Relaxed point defects in BaAgSmSrO5 (Pmc21)

Each is one defect in a periodic cell, named by the atoms that it adds and removes. Nearby atoms may have rearranged, and its site needn't be the most stable one. Unless it was free, the lattice is the bulk crystal's, which may come from another functional.

Sr in place of one O atom (Ag8Ba8O39Sm8Sr9, charge +4), relaxed in r2SCAN:
72
Lattice="-5.9557 6.8119 6.7763 -5.9557 6.8119 -6.7763 -5.9557 -6.8119 6.7763" pbc="T T T"
O -7.487 5.923 -4.541
Ag -5.986 5.171 -3.426
O -8.952 8.327 -3.311
O -4.528 4.321 -2.391
O -7.351 4.267 -2.324
Sm -8.896 6.22 -2.11
Sr -8.98 9.659 -1.228
Sr -8.916 2.858 -1.073
Sr -2.953 2.945 -1.119
O -10.451 7.447 -0.905
O -7.335 7.45 -0.909
Ag -5.896 1.517 0.026
Ba -11.895 5.068 -0.011
Ba -5.917 5.07 -0.006
O -8.908 5.255 0.018
Ba -11.677 11.86 -0.001
O -10.486 2.527 0.979
O -7.327 2.513 0.971
O -4.501 2.539 1.002
O -10.514 9.357 0.982
Sm -8.915 7.362 1.081
Sm -8.967 0.538 1.188
Sm -2.908 0.801 1.423
O -4.445 -0.91 2.098
Sr -8.908 3.987 2.173
O -10.516 -0.652 2.412
O -7.393 -0.696 2.4
O -13.288 6.174 2.446
O -7.375 6.271 2.434
O -10.423 6.211 2.485
Ag -5.896 -1.644 3.303
O -8.922 1.515 3.294
Ba -5.945 1.743 3.331
Ba -11.836 1.781 3.403
Ag -5.987 5.247 3.418
O -14.886 8.329 3.39
Ba -11.91 8.538 3.354
O -8.92 8.511 3.384
Ag -11.859 5.229 3.465
O -4.567 4.248 4.329
O -13.351 4.274 4.34
Sm -8.864 6.564 4.291
O -7.317 -2.501 4.383
O -4.483 -2.504 4.389
Sm -8.909 -0.608 4.537
O -7.484 4.446 4.489
Sm -14.929 6.329 4.522
O -10.4 4.397 4.589
Sr -8.817 2.565 5.315
O -7.361 0.599 5.787
O -13.344 7.443 5.832
O -16.477 7.474 5.798
O -10.411 0.658 5.851
O -10.354 7.177 6.046
O -7.512 7.308 6.046
Ag -5.97 1.638 6.741
Ag -11.854 1.696 6.744
Ag -5.99 -5.236 6.815
O -8.907 -1.563 6.768
Ba -12.485 5.033 6.784
Sr -9.434 4.967 6.808
O -14.976 5.232 6.755
O -7.461 2.649 7.596
O -10.399 2.805 7.574
O -13.335 2.567 7.725
O -7.347 -4.226 7.84
Sm -8.901 0.475 7.885
Sr -8.922 -2.77 8.992
Sr -14.934 3.905 9.023
O -10.474 -0.635 9.22
Sr -8.834 3.67 9.341
Ba -11.86 1.802 10.112

Sr in place of one O atom (Ag8Ba8O39Sm8Sr9, charge +3, atomic moments summing to 0.9 μB), loosely relaxed in r2SCAN:
72
Lattice="-5.9557 6.8119 6.7763 -5.9557 6.8119 -6.7763 -5.9557 -6.8119 6.7763" pbc="T T T"
O -7.46 5.994 -4.582
Ag -6.006 5.164 -3.471
O -7.426 4.292 -2.438
O -4.565 4.374 -2.392
Sm -8.979 6.217 -2.179
Sr -8.967 2.91 -1.181
Sr -3.019 2.955 -1.166
Sr -8.885 9.695 -1.198
O -10.454 7.509 -1.011
O -7.492 7.436 -0.949
Ba -5.97 5.036 -0.068
O -9.024 5.23 -0.055
Ag -5.97 1.683 0.013
Ba -11.631 11.955 -0.004
Ag -11.828 8.347 0.094
O -10.525 2.548 0.964
O -7.415 2.529 1.037
O -4.534 2.588 1.01
O -10.423 9.343 0.998
Sm -8.977 0.576 1.172
Sm -3.051 0.565 1.153
Sm -8.939 7.355 1.156
Sr -8.909 4.008 2.096
O -7.229 6.308 2.236
O -4.576 -0.673 2.328
O -10.512 -0.637 2.376
O -7.461 -0.474 2.538
O -10.324 6.167 2.557
O -13.44 6.259 2.659
Ba -12.236 1.481 3.094
O -3.006 1.521 3.289
Ba -5.732 1.765 3.313
Ag -5.897 5.301 3.284
Ag -6.01 -1.543 3.394
Ag -11.783 5.099 3.402
O -14.881 8.431 3.406
Ba -11.934 8.527 3.429
O -8.853 8.473 3.427
O -9.233 1.87 3.722
O -7.438 4.533 4.144
O -4.582 -2.542 4.308
O -4.539 4.286 4.345
O -7.42 -2.446 4.4
O -12.893 3.834 4.507
Sm -14.921 6.392 4.534
Sm -8.893 6.442 4.5
Sm -8.995 -0.441 4.626
Sr -10.703 3.043 5.271
Sr -8.005 2.94 5.587
O -16.442 7.491 5.833
O -10.6 0.526 5.948
O -7.33 0.578 5.903
O -7.425 7.333 5.949
O -13.381 7.525 5.867
O -10.459 7.524 5.883
O -9.471 4.817 6.176
Ag -5.994 -5.188 6.742
Ba -5.989 -1.783 6.741
O -8.902 -1.553 6.79
O -14.884 5.312 6.769
Ba -12.164 5.296 6.938
Ag -12.051 1.415 6.968
O -7.45 -4.28 7.7
O -10.57 2.419 7.81
O -13.41 2.555 7.787
Sm -8.947 0.524 7.916
O -7.289 2.475 7.893
Sr -9.007 3.882 8.93
Sr -8.901 -2.803 8.966
Sr -14.911 3.938 9.066
O -10.344 -0.608 9.256
Ba -11.955 1.832 10.16

Sm in place of one O atom (Ag8Ba8O39Sm9Sr8, charge +1), loosely relaxed in r2SCAN:
72
Lattice="-5.9557 6.8119 6.7763 -5.9557 6.8119 -6.7763 -5.9557 -6.8119 6.7763" pbc="T T T"
O -7.379 6.149 -4.226
O -8.734 8.37 -3.405
Ag -5.975 5.196 -3.247
O -4.554 4.155 -2.371
O -7.408 4.306 -2.224
Sm -9.068 6.431 -2.142
Sr -3.032 2.71 -1.197
Sr -8.913 2.771 -1.206
Sr -8.93 9.666 -1.109
O -7.469 7.451 -0.791
Ag -11.887 1.569 0.036
Ag -5.953 1.599 0.026
Ba -5.737 4.986 0.062
O -9.833 5.899 0.33
Ba -11.858 12.142 0.294
Sm -11.606 7.52 0.411
O -7.427 2.641 0.852
O -10.486 2.526 1.023
O -4.528 2.538 1.008
O -10.226 9.116 1.076
Sm -8.93 0.517 1.235
Sm -2.987 0.484 1.283
Sm -8.596 7.468 1.44
O -12.916 6.306 1.951
Sr -8.941 3.864 2.273
O -7.295 5.931 2.32
O -7.373 -0.714 2.443
O -10.495 -0.675 2.514
O -4.48 -0.692 2.568
Ba -6.084 1.573 3.158
Ag -11.68 5.327 3.24
Ag -5.958 -1.719 3.404
O -8.883 1.539 3.363
Ba -11.972 1.79 3.437
Ag -5.907 5.119 3.43
O -14.788 8.284 3.433
O -9.175 8.035 3.544
Ba -11.987 8.67 3.497
O -7.436 -2.674 4.319
O -4.561 -2.697 4.398
O -7.375 4.189 4.352
O -10.326 4.321 4.367
O -13.468 4.366 4.397
Sm -8.94 -0.578 4.6
O -4.556 4.298 4.561
Sm -14.862 6.166 4.69
Sm -8.876 6.105 4.808
O -4.727 1.057 5.216
Sr -9.011 2.75 5.624
O -10.567 0.595 5.733
Ag -6.148 2.905 5.771
O -7.315 7.435 5.807
O -7.526 0.539 5.887
O -13.335 7.407 5.895
O -16.373 7.479 5.879
O -10.445 7.296 6.088
Ba -6.264 -2.234 6.699
Ba -11.993 5.029 6.676
O -9.008 -1.695 6.808
Ag -11.879 1.573 6.828
O -14.927 5.25 6.888
O -8.783 5.203 6.903
O -7.418 -4.368 7.758
O -10.372 2.412 7.773
O -7.198 2.48 7.803
O -13.16 2.596 7.929
Sm -8.855 0.447 7.971
Sr -8.838 3.901 8.995
Sr -14.895 3.957 9.004
Sr -8.912 -2.97 9.103
O -10.362 -0.734 9.325
Ba -11.621 1.698 10.209

Sm in place of one O atom (Ag8Ba8O39Sm9Sr8, charge +3), loosely relaxed in r2SCAN:
72
Lattice="-5.9557 6.8119 6.7763 -5.9557 6.8119 -6.7763 -5.9557 -6.8119 6.7763" pbc="T T T"
O -7.446 5.986 -4.621
Ag -6.005 5.168 -3.486
O -7.434 4.323 -2.435
O -4.574 4.386 -2.388
Sm -8.997 6.217 -2.167
Sr -8.979 2.923 -1.185
Sr -3.027 2.935 -1.179
Sr -8.863 9.714 -1.202
O -10.461 7.556 -1.059
O -7.536 7.395 -0.885
Ba -5.972 5.041 -0.077
O -9.101 5.227 -0.057
Ag -5.977 1.673 0.001
Ba -11.59 11.982 -0.023
Ag -11.817 8.32 0.11
O -10.511 2.506 0.969
O -7.426 2.539 1.007
O -4.543 2.589 0.986
O -10.42 9.344 0.986
Sm -8.964 0.54 1.098
Sm -3.03 0.587 1.169
Sm -8.973 7.344 1.17
Sr -8.93 4.007 2.103
O -7.253 6.339 2.242
O -4.569 -0.653 2.342
O -10.494 -0.626 2.372
O -7.47 -0.422 2.556
O -13.498 6.146 2.582
O -10.331 6.123 2.566
Ba -12.201 1.487 3.086
O -2.975 1.554 3.287
Ba -5.69 1.777 3.288
Ag -5.903 5.334 3.259
Ag -6.024 -1.513 3.406
Ba -11.928 8.45 3.417
O -8.954 8.471 3.443
Ag -11.764 5.001 3.489
O -9.272 2.027 3.842
O -7.427 4.57 4.128
O -4.607 -2.525 4.312
O -4.517 4.319 4.302
O -7.439 -2.432 4.396
Sm -14.92 6.468 4.426
Sm -8.922 6.437 4.473
Sm -8.993 -0.467 4.652
O -12.631 3.617 4.749
Sm -10.578 3.003 5.36
Sr -7.826 2.971 5.588
O -16.456 7.467 5.831
O -13.384 7.518 5.841
O -10.642 0.603 5.875
O -7.333 0.571 5.907
O -7.451 7.355 5.932
O -10.465 7.451 5.93
O -9.438 4.701 6.153
Ag -6 -5.192 6.735
O -8.979 -1.541 6.735
O -14.858 5.301 6.748
Ba -5.996 -1.793 6.806
Ag -12.089 1.417 6.978
Ba -12.16 5.305 6.959
O -7.443 -4.256 7.692
O -10.59 2.483 7.735
O -13.435 2.53 7.842
Sm -8.902 0.533 7.94
O -7.277 2.444 7.927
Sr -8.93 -2.768 8.905
Sr -8.996 3.87 8.962
Sr -14.928 3.93 9.076
O -10.393 -0.569 9.18
O -9.027 1.671 10.185
Ba -11.934 1.86 10.159

Sm in place of one O atom (Ag8Ba8O39Sm9Sr8, charge +5), loosely relaxed in r2SCAN:
72
Lattice="-5.9557 6.8119 6.7763 -5.9557 6.8119 -6.7763 -5.9557 -6.8119 6.7763" pbc="T T T"
O -7.505 5.959 -4.42
Ag -5.969 5.172 -3.389
O -4.491 4.322 -2.391
O -7.313 4.213 -2.313
Sm -8.847 6.21 -2.086
Sr -9.01 9.645 -1.232
Sr -8.917 2.855 -1.09
Sr -2.919 2.974 -1.103
O -10.418 7.429 -0.862
O -7.285 7.438 -0.897
Ag -5.907 1.486 0.021
Ba -11.853 5.062 -0.022
Ba -5.894 5.06 0.01
O -8.881 5.246 0.024
Ba -11.711 11.854 0.012
O -10.487 2.532 0.953
O -7.31 2.51 0.966
O -4.486 2.507 0.962
O -10.517 9.338 1.017
Sm -8.905 7.36 1.089
Sm -8.991 0.556 1.189
Sm -2.894 0.8 1.446
O -4.472 -1.005 1.91
Sr -8.894 3.986 2.159
O -7.415 -0.688 2.405
O -10.53 -0.619 2.44
O -13.256 6.166 2.445
O -7.35 6.281 2.422
O -10.397 6.192 2.524
Ag -5.884 -1.637 3.255
O -8.945 1.541 3.289
Ba -5.934 1.76 3.33
Ba -11.805 1.765 3.403
Ag -5.982 5.248 3.415
Ba -11.905 8.532 3.363
O -8.856 8.532 3.41
O -3.097 1.482 3.485
Ag -11.861 5.231 3.493
O -4.443 -2.462 4.337
O -4.582 4.243 4.339
O -13.384 4.285 4.332
Sm -8.808 6.586 4.275
O -7.271 -2.475 4.383
Sm -8.889 -0.597 4.53
O -7.496 4.467 4.483
Sm -14.969 6.338 4.51
O -10.425 4.428 4.695
Sr -8.751 2.559 5.323
O -7.321 0.592 5.754
O -16.516 7.483 5.763
O -13.387 7.452 5.833
O -10.361 0.684 5.911
O -10.393 7.06 6.062
O -7.542 7.268 6.11
Ag -11.842 1.74 6.729
Sm -9.649 4.996 6.74
Ag -6.003 -5.246 6.824
O -8.868 -1.577 6.769
Ag -5.951 1.62 6.751
Ba -12.638 5.033 6.783
O -15.051 5.239 6.767
O -10.439 3.019 7.454
O -7.457 2.625 7.589
O -13.357 2.566 7.703
O -7.338 -4.242 7.878
Sm -8.857 0.428 7.879
Sr -8.92 -2.79 9.002
Sr -14.957 3.902 9.04
O -10.457 -0.665 9.209
Sr -8.785 3.676 9.316
O -8.966 1.513 10.121
Ba -11.841 1.823 10.103

Sm in place of one O atom (Ag8Ba8O39Sm9Sr8, charge +2, atomic moments summing to 0.9 μB), loosely relaxed in r2SCAN:
72
Lattice="-5.9557 6.8119 6.7763 -5.9557 6.8119 -6.7763 -5.9557 -6.8119 6.7763" pbc="T T T"
O -7.353 6.179 -4.294
O -8.754 8.385 -3.42
Ag -5.961 5.204 -3.297
O -4.563 4.161 -2.399
O -7.407 4.303 -2.287
Sm -8.937 6.43 -2.345
O -10.573 7.538 -1.317
Sr -8.923 2.742 -1.244
Sr -3.01 2.763 -1.208
Sr -8.862 9.642 -1.118
O -7.505 7.3 -0.722
Ag -11.859 1.59 0.013
Ag -5.936 1.584 0.009
Ba -5.737 4.977 0.043
Ba -11.87 12.142 0.259
Sm -11.768 7.559 0.571
O -7.397 2.59 0.877
O -4.511 2.487 1.017
O -10.433 2.556 0.951
O -10.29 9.17 1.05
Sm -8.889 0.496 1.191
Sm -2.957 0.502 1.179
O -10.332 5.878 1.541
Sm -8.696 7.47 1.467
O -13.16 6.287 2.099
Sr -8.898 3.816 2.322
O -7.339 -0.697 2.42
O -7.353 5.947 2.401
O -10.473 -0.676 2.473
O -4.461 -0.686 2.477
Ba -5.985 1.533 3.208
Ag -11.751 5.249 3.184
Ag -5.922 -1.686 3.393
O -8.905 1.523 3.36
Ba -11.854 1.798 3.378
Ag -5.905 5.102 3.423
O -14.895 8.323 3.409
O -8.985 8.178 3.529
Ba -12.001 8.709 3.555
O -7.396 -2.643 4.3
O -10.329 4.326 4.35
O -13.33 4.36 4.343
O -7.314 4.168 4.422
O -4.518 -2.594 4.453
O -4.484 4.229 4.451
Sm -8.936 -0.563 4.577
Sm -14.842 6.196 4.62
Sm -8.847 6.136 4.737
Sr -8.95 2.769 5.634
O -10.575 0.574 5.741
Ag -5.965 2.872 5.765
O -13.315 7.456 5.799
O -7.533 0.553 5.888
O -16.371 7.44 5.864
O -10.431 7.36 5.948
O -7.332 7.42 5.875
Ba -6.264 -2.175 6.677
Ba -11.908 5.02 6.673
O -9.019 -1.704 6.772
Ag -11.924 1.538 6.806
O -14.863 5.246 6.806
O -8.814 5.217 6.843
O -7.369 -4.315 7.739
O -10.444 2.471 7.712
O -7.257 2.487 7.814
Sm -8.982 0.471 7.949
O -13.209 2.587 7.86
Sr -8.878 3.892 8.962
Sr -14.875 3.961 8.979
Sr -8.904 -2.945 9.052
O -10.428 -0.731 9.265
Ba -11.721 1.724 10.196

Sm in place of one O atom (Ag8Ba8O39Sm9Sr8, charge -2, atomic moments summing to 2.9 μB), loosely relaxed in r2SCAN:
72
Lattice="-5.9557 6.8119 6.7763 -5.9557 6.8119 -6.7763 -5.9557 -6.8119 6.7763" pbc="T T T"
O -7.377 6.175 -4.246
O -8.746 8.382 -3.408
Ag -5.969 5.215 -3.259
O -4.553 4.16 -2.38
Sm -9.042 6.391 -2.262
O -7.405 4.314 -2.223
Sr -8.895 2.726 -1.196
Sr -3.053 2.714 -1.176
Sr -8.912 9.599 -1.112
O -7.592 7.305 -0.776
Ag -11.884 1.583 0.019
Ag -5.945 1.615 0.01
Ba -5.749 5.027 0.031
Ba -11.853 12.152 0.25
Sm -11.623 7.499 0.492
O -9.944 5.85 0.728
O -7.453 2.706 0.871
O -4.465 2.548 1.037
O -10.434 2.552 0.997
O -10.246 9.123 1.049
Sm -8.928 0.547 1.205
Sm -2.96 0.515 1.217
Sm -8.579 7.509 1.447
O -12.993 6.31 2.016
Sr -8.948 3.925 2.261
O -7.434 -0.665 2.377
O -4.417 -0.669 2.43
O -7.284 6.004 2.391
O -10.497 -0.638 2.491
Ba -6.035 1.551 3.12
Ag -11.701 5.34 3.282
Ag -5.947 -1.72 3.383
O -8.863 1.57 3.352
Ba -11.921 1.81 3.424
Ag -5.898 5.113 3.433
O -14.768 8.28 3.433
O -9.223 8.056 3.534
Ba -12 8.667 3.549
O -7.363 4.169 4.338
O -7.5 -2.724 4.353
O -13.46 4.298 4.433
O -10.333 4.295 4.384
O -4.445 -2.646 4.483
O -4.547 4.208 4.502
Sm -8.91 -0.571 4.572
Sm -14.848 6.135 4.682
Sm -8.882 6.1 4.781
O -4.733 0.885 5.273
O -10.547 0.553 5.609
Sr -9.018 2.743 5.625
Ag -6.133 2.846 5.769
O -16.371 7.441 5.827
O -7.363 7.418 5.815
O -7.527 0.561 5.907
O -13.384 7.369 5.896
O -10.402 7.259 6.047
Ba -6.244 -2.221 6.636
O -9.023 -1.663 6.819
Ag -11.898 1.577 6.794
Ba -11.98 5.028 6.758
O -14.992 5.219 6.852
O -8.719 5.152 6.855
O -7.429 -4.313 7.761
O -10.294 2.442 7.814
O -7.162 2.48 7.854
Sm -8.896 0.481 7.97
O -13.213 2.668 7.985
Sr -8.827 3.915 8.996
Sr -14.913 3.988 9.009
Sr -8.891 -2.937 9.092
O -10.372 -0.715 9.336
Ba -11.626 1.776 10.18

Sm in place of one Ba atom (Ag8Ba7O40Sm9Sr8, charge +1), loosely relaxed in r2SCAN:
72
Lattice="-5.9557 6.8119 6.7763 -5.9557 6.8119 -6.7763 -5.9557 -6.8119 6.7763" pbc="T T T"
O -7.362 6.23 -4.313
Ag -5.941 5.206 -3.404
O -8.943 8.392 -3.342
O -7.388 4.276 -2.452
O -4.537 4.235 -2.44
Sm -8.871 6.333 -2.262
Sr -8.878 2.852 -1.199
Sr -2.977 2.892 -1.156
Sr -8.93 9.719 -1.17
O -7.381 7.426 -0.917
O -10.462 7.304 -0.837
Sm -11.327 5.15 -0.075
Ag -5.948 1.608 -0.006
Ba -5.917 5.059 -0.02
O -9.049 5.209 -0.028
Ba -11.895 11.877 -0.016
O -10.67 2.979 0.844
O -10.515 9.428 0.893
O -7.411 2.502 0.959
O -4.565 2.51 1.05
Sm -8.881 0.454 1.179
Sm -2.991 0.508 1.186
Sm -8.916 7.357 1.208
O -10.676 6.035 2.022
Sr -8.901 3.899 2.238
O -7.327 -0.699 2.368
O -4.466 -0.692 2.513
O -10.441 -0.617 2.477
O -7.466 6.112 2.465
O -13.474 6.161 2.534
Ba -5.962 1.745 3.349
Ag -11.944 5.19 3.299
Ag -5.956 -1.625 3.43
O -8.844 1.546 3.398
Ba -11.947 1.767 3.365
Ag -5.971 5.194 3.391
O -9.128 8.279 3.357
Ba -11.915 8.567 3.357
O -7.418 -2.56 4.349
O -10.42 4.382 4.28
O -7.347 4.229 4.403
O -13.27 4.265 4.421
O -4.501 4.333 4.372
O -4.581 -2.444 4.579
Sm -8.927 -0.549 4.598
Sm -14.895 6.325 4.567
Sm -8.881 6.282 4.631
Sr -8.967 2.901 5.593
O -10.456 0.737 5.776
O -13.301 7.472 5.752
O -7.312 7.454 5.785
O -10.428 7.443 5.901
O -7.286 0.296 6.011
O -16.352 7.549 5.968
Ba -11.915 5.069 6.743
Ag -5.976 -5.086 6.763
O -9.187 -1.584 6.776
Ag -5.96 1.545 6.772
Ag -11.912 1.625 6.778
O -8.883 5.247 6.787
O -14.852 5.261 6.779
O -7.428 2.487 7.685
O -10.505 2.582 7.748
O -7.481 -4.335 7.766
O -13.349 2.498 7.802
Sm -8.941 0.477 7.931
Sr -8.945 -2.861 8.979
Sr -14.897 3.922 8.986
Sr -8.914 3.918 8.965
O -10.543 -0.585 9.229
Ba -11.842 1.751 10.149
O -9.028 1.601 10.161

One O vacancy (Ag22Ba22O109Sm22Sr22, charge +2), relaxed in r2SCAN:
197
Lattice="5.9557 13.6238 0 0 -6.8119 13.5525 11.9113 -6.8119 -6.7763" pbc="T T T"
Sm 14.889 0.372 -5.727
Sr 14.89 4.062 -4.677
Sr 8.939 -2.87 -4.562
O 10.527 -0.622 -4.346
O 13.354 6.175 -4.334
O 16.428 6.176 -4.341
O 13.449 -0.451 -4.117
Ag 11.894 -8.451 -3.402
O 8.941 -5.244 -3.393
Ba 11.906 -5.064 -3.405
Ag 11.96 -1.555 -3.353
O 8.967 1.575 -3.381
Ba 11.713 1.772 -3.379
Ag 11.924 5.175 -3.403
Ba 11.905 8.558 -3.405
O 13.368 4.186 -2.489
O 16.396 4.203 -2.482
O 4.536 -2.534 -2.401
O 7.392 -2.528 -2.397
O 10.51 -2.532 -2.446
O 13.343 -2.546 -2.355
O 7.378 4.282 -2.395
O 10.492 4.276 -2.397
Sm 8.93 -0.511 -2.205
Sm 8.93 6.317 -2.217
Sm 14.889 6.321 -2.225
Sm 14.902 -0.663 -2.03
Sr 8.938 -3.927 -1.186
Sr 8.926 2.889 -1.167
Sr 8.934 9.7 -1.173
O 13.416 0.797 -1.061
O 16.383 0.844 -1.149
O 10.507 0.645 -0.961
Sr 14.884 3.023 -1.021
O 13.342 7.453 -0.957
O 10.476 -6.171 -0.949
O 13.349 -6.174 -0.931
O 7.398 0.65 -0.94
O 4.516 0.651 -0.934
O 7.375 7.485 -0.935
O 10.465 7.455 -0.934
Ba 11.952 -8.529 -0.014
Ag 11.911 -5.19 -0.004
Ba 11.82 -1.768 0.021
Ba 5.954 -1.742 -0.017
O 2.968 -1.562 0.006
O 8.976 -1.563 -0.011
O 14.932 -1.543 0.029
Ag 5.957 1.621 0.002
Ag 11.939 1.638 -0.027
Ba 6.026 5.038 -0.039
Ba 11.873 5.09 -0.01
O 2.976 5.21 0.042
O 8.92 5.25 0.002
O 14.884 5.248 0.005
Ag 5.924 8.411 0.045
Ag 11.91 8.433 -0.01
Ba 6.011 11.907 -0.029
O 4.53 -4.278 0.988
O 7.387 -4.274 0.972
O 10.485 -4.261 0.976
O 13.336 -4.269 0.985
O 1.424 2.543 1.001
O 4.535 2.545 0.997
O 7.384 2.548 0.98
O 10.493 2.513 0.982
O 16.426 2.531 1.01
O 13.333 2.553 1.017
O 7.36 9.371 0.985
O 4.465 9.235 1.109
Sm 8.931 -6.296 1.179
Sm 2.977 0.51 1.185
Sm 8.933 0.513 1.184
Sm 8.932 7.325 1.172
Sm 14.883 0.557 1.251
Sr 2.992 -2.871 2.205
Sr 8.923 -2.886 2.219
Sr 14.889 -2.889 2.224
Sr 8.932 3.925 2.216
Sr 2.981 3.891 2.256
Sr 14.886 3.954 2.261
O 10.472 -7.458 2.446
O 13.348 -7.469 2.441
O 7.389 -7.449 2.45
O 7.393 -0.652 2.438
O 10.474 -0.652 2.444
O 13.344 -0.657 2.43
O 4.514 -0.647 2.446
O 7.351 6.181 2.427
O 10.463 6.16 2.439
O 1.434 -0.651 2.466
O 16.427 -0.637 2.464
O 4.43 6.333 2.631
Ag 11.909 -8.431 3.387
O 8.94 -5.24 3.389
Ba 5.96 -5.06 3.369
Ba 11.895 -5.06 3.376
Ag 5.953 -1.617 3.385
Ag 11.911 -1.618 3.39
O 2.976 1.57 3.402
O 8.934 1.569 3.386
O 14.873 1.571 3.39
Ba 5.97 1.746 3.372
Ba 11.883 1.743 3.378
Ag 5.916 5.247 3.416
Ag 11.907 5.2 3.388
O 8.907 8.381 3.389
Ba 6.152 8.58 3.394
O 7.365 4.282 4.338
O 10.484 -9.336 4.39
O 1.409 -2.553 4.378
O 4.526 -2.536 4.373
O 7.379 -2.533 4.378
O 10.484 -2.53 4.381
O 13.335 -2.538 4.387
O 4.532 4.255 4.408
O 10.481 4.28 4.377
O 13.335 4.299 4.388
Sm 8.932 -7.297 4.569
Sm 2.975 -0.519 4.567
Sm 8.927 -0.506 4.567
Sm 14.889 -0.516 4.588
Sm 8.939 6.297 4.569
Sr 2.991 -3.923 5.614
Sr 8.933 -3.918 5.605
Sr 14.885 -3.941 5.605
Sr 2.981 2.821 5.62
Sr 8.93 2.883 5.594
Sr 14.876 2.888 5.597
O 4.513 -6.163 5.832
O 7.398 -6.159 5.841
O 10.493 -6.129 5.839
O 4.513 0.633 5.847
O 7.392 0.655 5.835
O 10.473 0.653 5.834
O 13.351 0.655 5.84
O 16.428 0.656 5.835
O 7.367 7.462 5.814
O 13.359 -6.197 5.857
Ba 11.824 -8.586 6.74
Ba 11.857 -1.715 6.743
Ag 5.923 8.451 6.735
Ag 11.911 -11.997 6.777
O 8.965 -8.358 6.785
Ag 5.954 -5.192 6.775
Ag 11.941 -5.206 6.823
Ba 5.954 -1.74 6.759
O 2.953 -1.58 6.78
O 8.942 -1.555 6.786
O 14.887 -1.564 6.776
Ag 5.95 1.617 6.779
Ag 11.91 1.63 6.772
Ba 6.041 5.04 6.8
Ba 11.91 5.07 6.762
O 8.898 5.248 6.766
O 10.482 -11.067 7.752
O 1.402 -4.32 7.779
O 4.525 -4.278 7.763
O 7.381 -4.277 7.769
O 10.506 -4.248 7.767
O 4.525 2.531 7.772
O 10.48 2.543 7.759
O 7.374 2.557 7.754
O 13.336 2.553 7.762
O 13.398 -4.383 7.888
Sm 2.973 -6.306 7.959
Sm 8.933 -6.295 7.951
Sm 2.978 0.5 7.956
Sm 8.927 0.521 7.957
Sm 14.89 0.555 7.95
Sr 2.971 -2.904 8.99
Sr 8.914 -2.864 8.983
Sr 8.94 3.925 8.998
O 4.522 -7.466 9.214
O 7.409 -7.451 9.23
O 4.506 -0.657 9.222
O 7.388 -0.646 9.222
O 10.478 -0.636 9.243
O 7.39 6.147 9.217
Ba 5.943 -5.07 10.148
Ag 5.964 -8.43 10.16
O 2.974 -5.252 10.168
Ba 0.02 -5.079 10.151
Ag 5.949 -1.62 10.162
O 2.968 1.551 10.183
O 8.925 1.568 10.169
Ba 5.968 1.747 10.157
Ag 5.952 5.19 10.172
O 1.426 -2.531 11.157
O 4.524 -2.532 11.157
O 4.528 4.267 11.165
O 7.38 4.274 11.157
Sm 2.984 -7.319 11.344
Sm 2.975 -0.516 11.292
Sr 2.976 -3.931 12.384
O 1.438 -6.164 12.621
O 4.505 0.616 12.625
